Relaxed structures from a DFT study of Si at the coincidence interface of Ru(0001) with Ti-terminated TiN(111)

They can include metastable forms and reference structures, such as a clean host or a free molecule. Learned potentials proposed many of the starting structures, and made any amorphous part.

A slab (N39Ru96SiTi52, net moment 6.3 μB), relaxed in r2SCAN with the first 42 atoms held:
188
Lattice="10.8172 0 0 -5.4086 9.368 0 0 0 33.02" pbc="T T F"
N 9.146 0.509 12.517
N 1.241 1.209 12.483
N 4.123 1.935 12.506
N 7.038 2.648 12.53
N -0.829 3.342 12.506
N 2.091 4.081 12.517
N 4.997 4.837 12.53
N -2.904 5.509 12.53
N 5.836 7.718 12.506
N -2.106 8.404 12.517
N 0.021 6.216 12.559
N 2.923 7.017 12.559
N 0.777 9.129 12.559
Ti 0.005 0.037 13.664
Ti 2.873 0.724 13.664
Ti 5.772 1.468 13.702
Ti 8.705 2.208 13.712
Ti 0.844 2.865 13.664
Ti 3.782 3.613 13.712
Ti 6.649 4.331 13.696
Ti -1.25 5.003 13.702
Ti 1.758 5.74 13.688
Ti 4.608 6.523 13.702
Ti -3.357 7.173 13.712
Ti -0.503 7.863 13.688
Ti 2.466 8.76 13.688
Ru 1.241 1.209 15.93
Ru 3.972 1.2 15.915
Ru 6.758 1.179 15.923
Ru 9.415 1.167 15.922
Ru 2.525 3.518 15.922
Ru 5.323 3.512 15.897
Ru -0.117 3.578 15.915
Ru 8.022 3.593 15.897
Ru 3.865 5.813 15.923
Ru 6.602 5.89 15.897
Ru -1.492 6.002 15.923
Ru 5.276 8.216 15.915
Ru -2.811 8.309 15.922
Ru 1.175 5.907 16.024
Ru 2.613 8.171 16.024
Ru -0.067 8.285 16.024
Si -0.004 6.254 4.632
Ti 10.809 0.005 6.495
Ti 2.904 0.729 6.505
Ti 5.815 1.439 6.505
Ti 8.731 2.167 6.503
Ti 0.817 2.909 6.491
Ti 3.731 3.62 6.505
Ti 6.659 4.333 6.502
Ti -1.241 5.07 6.486
Ti 1.635 5.78 6.49
Ti 4.569 6.496 6.503
Ti -3.316 7.209 6.49
Ti -0.415 7.913 6.49
Ti 2.475 8.64 6.495
N 4.561 0.263 7.621
N 7.481 0.962 7.617
N -0.422 1.689 7.611
N 2.484 2.413 7.612
N 5.4 3.132 7.615
N 8.304 3.834 7.618
N 0.409 4.572 7.631
N 3.34 5.295 7.622
N 6.24 6.018 7.613
N -1.669 6.732 7.632
N 1.242 7.454 7.635
N 4.151 8.178 7.615
N -3.752 8.891 7.61
Ti 9.14 0.488 8.823
Ti 1.239 1.213 8.816
Ti 4.152 1.93 8.83
Ti 7.061 2.647 8.828
Ti -0.846 3.368 8.833
Ti 2.086 4.097 8.831
Ti 4.99 4.816 8.828
Ti -2.918 5.521 8.832
Ti -0.003 6.253 8.841
Ti 2.912 6.972 8.839
Ti 5.82 7.695 8.825
Ti -2.087 8.419 8.831
Ti 0.815 9.138 8.84
N 10.809 0.006 10.066
N 2.905 0.73 10.068
N 5.81 1.449 10.082
N 8.722 2.164 10.074
N 0.823 2.894 10.065
N 3.739 3.621 10.075
N 6.651 4.33 10.079
N -1.255 5.045 10.083
N 1.663 5.776 10.092
N 4.575 6.499 10.08
N -3.327 7.209 10.07
N -0.422 7.933 10.092
N 2.482 8.654 10.085
Ti 4.563 0.242 11.336
Ti 7.468 0.969 11.331
Ti -0.428 1.68 11.321
Ti 2.483 2.418 11.322
Ti 5.387 3.137 11.323
Ti 8.315 3.835 11.326
Ti 0.416 4.569 11.332
Ti 3.329 5.304 11.334
Ti 6.246 6.023 11.323
Ti -1.666 6.721 11.33
Ti 4.15 8.183 11.333
Ti -3.743 8.895 11.322
Ti 1.241 7.454 11.358
Ru -0.113 2.003 18.044
Ru 2.601 1.983 18.045
Ru 6.647 4.332 18.031
Ru -4.182 9.01 18.045
Ru 5.324 1.984 18.056
Ru 8.02 2.008 18.056
Ru 1.228 4.332 18.074
Ru 3.948 4.305 18.056
Ru -1.475 4.361 18.056
Ru 2.587 6.647 18.111
Ru -2.844 6.682 18.056
Ru -0.136 6.691 18.111
Ru 5.274 6.652 18.057
Ru -1.461 9.025 18.073
Ru 1.264 9.026 18.11
Ru 3.949 9.007 18.073
Ru 1.238 1.209 20.157
Ru 3.947 1.216 20.169
Ru 6.659 1.222 20.176
Ru 9.357 1.213 20.168
Ru 2.592 3.543 20.168
Ru 5.301 3.547 20.166
Ru -0.122 3.551 20.169
Ru 7.999 3.558 20.166
Ru -1.484 5.896 20.176
Ru 1.23 5.887 20.196
Ru 3.948 5.875 20.176
Ru 6.641 5.889 20.166
Ru -2.825 8.238 20.168
Ru -0.115 8.245 20.196
Ru 2.6 8.231 20.196
Ru 5.299 8.228 20.169
Ru -0.113 1.991 22.329
Ru 2.588 1.988 22.329
Ru 5.294 1.99 22.333
Ru 8.001 1.992 22.333
Ru -1.468 4.334 22.333
Ru 1.236 4.329 22.33
Ru 3.94 4.328 22.333
Ru 6.645 4.333 22.321
Ru -2.824 6.678 22.333
Ru -0.119 6.674 22.333
Ru 2.59 6.672 22.333
Ru 5.292 6.674 22.333
Ru -4.174 9.019 22.329
Ru -1.471 9.019 22.33
Ru 1.238 9.019 22.333
Ru 3.945 9.018 22.33
Ru 1.236 1.21 24.47
Ru 3.94 1.21 24.47
Ru 6.645 1.211 24.467
Ru 9.35 1.209 24.469
Ru -0.117 3.55 24.47
Ru 2.587 3.551 24.469
Ru 5.294 3.552 24.468
Ru 7.996 3.552 24.468
Ru -1.47 5.893 24.467
Ru 1.236 5.892 24.472
Ru 3.942 5.893 24.467
Ru 6.645 5.892 24.468
Ru -2.82 8.237 24.469
Ru -0.117 8.236 24.472
Ru 2.589 8.236 24.472
Ru 5.294 8.236 24.47
Ru -0.117 1.99 26.514
Ru 2.59 1.992 26.514
Ru 5.294 1.994 26.515
Ru 7.997 1.992 26.515
Ru -1.47 4.332 26.515
Ru 1.236 4.333 26.513
Ru 3.942 4.332 26.515
Ru 6.646 4.333 26.514
Ru -2.82 6.674 26.515
Ru -0.116 6.676 26.513
Ru 2.588 6.673 26.513
Ru 5.296 6.673 26.515
Ru -4.17 9.015 26.514
Ru -1.467 9.018 26.513
Ru 1.24 9.016 26.513
Ru 3.942 9.016 26.513

A slab (N39Ru96SiTi52, net moment 6.7 μB), relaxed in r2SCAN with the first 42 atoms held:
188
Lattice="10.8172 0 0 -5.4086 9.368 0 0 0 33.02" pbc="T T F"
N 9.146 0.509 12.517
N 1.241 1.209 12.483
N 4.123 1.935 12.506
N 7.038 2.648 12.53
N -0.829 3.342 12.506
N 2.091 4.081 12.517
N 4.997 4.837 12.53
N -2.904 5.509 12.53
N 5.836 7.718 12.506
N -2.106 8.404 12.517
N 0.021 6.216 12.559
N 2.923 7.017 12.559
N 0.777 9.129 12.559
Ti 0.005 0.037 13.664
Ti 2.873 0.724 13.664
Ti 5.772 1.468 13.702
Ti 8.705 2.208 13.712
Ti 0.844 2.865 13.664
Ti 3.782 3.613 13.712
Ti 6.649 4.331 13.696
Ti -1.25 5.003 13.702
Ti 1.758 5.74 13.688
Ti 4.608 6.523 13.702
Ti -3.357 7.173 13.712
Ti -0.503 7.863 13.688
Ti 2.466 8.76 13.688
Ru 1.241 1.209 15.93
Ru 3.972 1.2 15.915
Ru 6.758 1.179 15.923
Ru 9.415 1.167 15.922
Ru 2.525 3.518 15.922
Ru 5.323 3.512 15.897
Ru -0.117 3.578 15.915
Ru 8.022 3.593 15.897
Ru 3.865 5.813 15.923
Ru 6.602 5.89 15.897
Ru -1.492 6.002 15.923
Ru 5.276 8.216 15.915
Ru -2.811 8.309 15.922
Ru 1.175 5.907 16.024
Ru 2.613 8.171 16.024
Ru -0.067 8.285 16.024
Si 7.495 0.956 4.609
Ti 10.799 0.007 6.492
Ti 2.907 0.733 6.497
Ti 5.854 1.438 6.512
Ti 8.702 2.147 6.515
Ti 0.822 2.898 6.501
Ti 3.732 3.609 6.5
Ti 6.652 4.321 6.491
Ti -1.252 5.053 6.497
Ti 1.661 5.771 6.505
Ti 4.564 6.49 6.496
Ti -3.335 7.213 6.489
Ti -0.413 7.942 6.497
Ti 2.479 8.685 6.52
N 4.565 0.24 7.616
N -0.417 1.684 7.611
N 2.488 2.412 7.615
N 5.399 3.141 7.613
N 8.308 3.858 7.614
N 0.411 4.574 7.621
N 3.322 5.293 7.621
N 6.235 6.01 7.604
N -1.666 6.732 7.608
N 1.232 7.448 7.622
N 4.162 8.175 7.616
N -3.753 8.896 7.602
N 7.478 0.967 7.712
Ti 9.156 0.489 8.842
Ti 1.243 1.207 8.815
Ti 4.16 1.926 8.822
Ti 7.058 2.662 8.843
Ti -0.843 3.368 8.823
Ti 2.078 4.093 8.827
Ti 4.987 4.819 8.823
Ti -2.918 5.532 8.82
Ti -0.006 6.251 8.832
Ti 2.903 6.983 8.83
Ti 5.818 7.695 8.82
Ti -2.09 8.408 8.819
Ti 0.813 9.123 8.851
N 10.814 0.004 10.07
N 2.907 0.727 10.066
N 5.809 1.451 10.086
N 8.724 2.168 10.08
N 0.824 2.891 10.067
N 3.739 3.62 10.073
N 6.649 4.337 10.079
N -1.255 5.047 10.079
N 1.659 5.776 10.088
N 4.573 6.499 10.079
N -3.329 7.209 10.073
N -0.426 7.927 10.091
N 2.484 8.653 10.095
Ti 4.561 0.244 11.335
Ti 7.467 0.97 11.333
Ti -0.426 1.682 11.324
Ti 2.484 2.418 11.32
Ti 5.384 3.138 11.326
Ti 8.317 3.836 11.325
Ti 0.416 4.569 11.332
Ti 3.329 5.305 11.33
Ti 6.248 6.021 11.321
Ti -1.666 6.722 11.329
Ti 4.15 8.18 11.335
Ti -3.743 8.895 11.319
Ti 1.242 7.452 11.363
Ru -0.113 2.002 18.044
Ru 2.602 1.982 18.045
Ru 6.647 4.332 18.031
Ru -4.181 9.01 18.045
Ru 5.324 1.983 18.055
Ru 8.02 2.008 18.055
Ru 1.228 4.332 18.073
Ru 3.949 4.305 18.056
Ru -1.474 4.36 18.056
Ru 2.587 6.647 18.111
Ru -2.844 6.682 18.056
Ru -0.135 6.69 18.111
Ru 5.275 6.652 18.056
Ru -1.461 9.025 18.073
Ru 1.264 9.026 18.11
Ru 3.949 9.007 18.073
Ru 1.239 1.208 20.157
Ru 3.948 1.215 20.169
Ru 6.66 1.221 20.175
Ru 9.358 1.213 20.168
Ru 2.592 3.542 20.168
Ru 5.301 3.546 20.166
Ru -0.122 3.55 20.169
Ru 7.999 3.557 20.166
Ru -1.483 5.896 20.176
Ru 1.231 5.886 20.196
Ru 3.949 5.875 20.175
Ru 6.641 5.889 20.166
Ru -2.824 8.237 20.168
Ru -0.114 8.244 20.196
Ru 2.6 8.231 20.195
Ru 5.299 8.227 20.169
Ru -0.113 1.991 22.329
Ru 2.588 1.987 22.329
Ru 5.294 1.99 22.332
Ru 8.002 1.992 22.333
Ru -1.467 4.333 22.332
Ru 1.236 4.328 22.33
Ru 3.941 4.328 22.333
Ru 6.646 4.332 22.321
Ru -2.823 6.677 22.333
Ru -0.118 6.674 22.333
Ru 2.591 6.672 22.333
Ru 5.292 6.673 22.333
Ru -4.173 9.018 22.328
Ru -1.471 9.018 22.33
Ru 1.238 9.019 22.333
Ru 3.945 9.018 22.33
Ru 1.237 1.209 24.47
Ru 3.941 1.21 24.47
Ru 6.645 1.21 24.467
Ru 9.351 1.208 24.469
Ru -0.116 3.549 24.469
Ru 2.588 3.55 24.469
Ru 5.294 3.551 24.467
Ru 7.996 3.551 24.467
Ru -1.469 5.892 24.467
Ru 1.237 5.891 24.472
Ru 3.942 5.892 24.467
Ru 6.646 5.892 24.467
Ru -2.82 8.236 24.469
Ru -0.116 8.235 24.472
Ru 2.59 8.235 24.472
Ru 5.295 8.235 24.47
Ru -0.116 1.989 26.514
Ru 2.591 1.991 26.514
Ru 5.295 1.992 26.515
Ru 7.998 1.991 26.515
Ru -1.469 4.331 26.515
Ru 1.236 4.332 26.513
Ru 3.943 4.332 26.515
Ru 6.646 4.332 26.514
Ru -2.819 6.673 26.515
Ru -0.115 6.675 26.512
Ru 2.589 6.672 26.512
Ru 5.296 6.672 26.515
Ru -4.17 9.014 26.514
Ru -1.466 9.017 26.513
Ru 1.24 9.016 26.512
Ru 3.942 9.015 26.513
